Relaxed structures: Pm-3m TiRe(110) on Im-3m W(110)

1 cell of TiRe(110) on 2 of W(110), with [001] along [001]; the film is strained by +2.0% and +2.0% in the plane and −1.9% along its normal. The learned potential PET-MAD placed the film on the substrate, for up to three pairs of terminations. DFT then relaxed up to 6 Å on each side of the interface, with the rest of the substrate held and the rest of the film rigid, and the same atoms of each slab alone.

The interface (6 Re, 6 Ti and 12 W atoms), relaxed in r2SCAN+rVV10:
24
Lattice="1.8238 2.5792 0 -3.6475 2.5792 0 0 0 38.4" pbc="T T F"
W -1.823 1.292 7.212
W 0.913 1.292 7.212
W 0.001 0.001 9.363
W -0.911 2.58 9.363
W -1.824 1.29 11.591
W 0.912 1.29 11.591
W -0.912 2.579 13.828
W 1.824 2.579 13.823
W 0 3.868 16.049
W 0.911 1.289 16.067
W -0.913 2.578 18.329
W 1.823 2.578 18.252
Re -0.002 3.868 20.443
Ti 0.91 1.288 20.536
Re -1.824 5.156 22.634
Ti -0.913 2.577 22.653
Ti -2.737 3.866 24.785
Re -0.001 3.866 24.793
Ti -0.915 2.576 26.935
Re -1.825 5.156 26.924
Ti 0.908 1.29 29.052
Re -0.003 3.868 29.11
Re 1.819 2.578 31.119
Ti -0.916 2.581 31.188

The strained slab of Pm-3m TiRe(110) alone (6 Re and 6 Ti atoms), relaxed in r2SCAN+rVV10:
12
Lattice="1.8238 2.5792 0 -3.6475 2.5792 0 0 0 24" pbc="T T F"
Re 0.002 3.862 6.647
Ti -2.733 3.862 6.693
Ti -0.91 2.572 8.769
Re -1.822 5.152 8.763
Ti -2.734 3.862 10.921
Re 0.002 3.862 10.921
Ti -0.911 2.572 13.071
Re -1.821 5.152 13.059
Ti -2.736 3.865 15.187
Re 0.001 3.864 15.245
Ti -0.913 2.577 17.324
Re -1.825 5.153 17.255
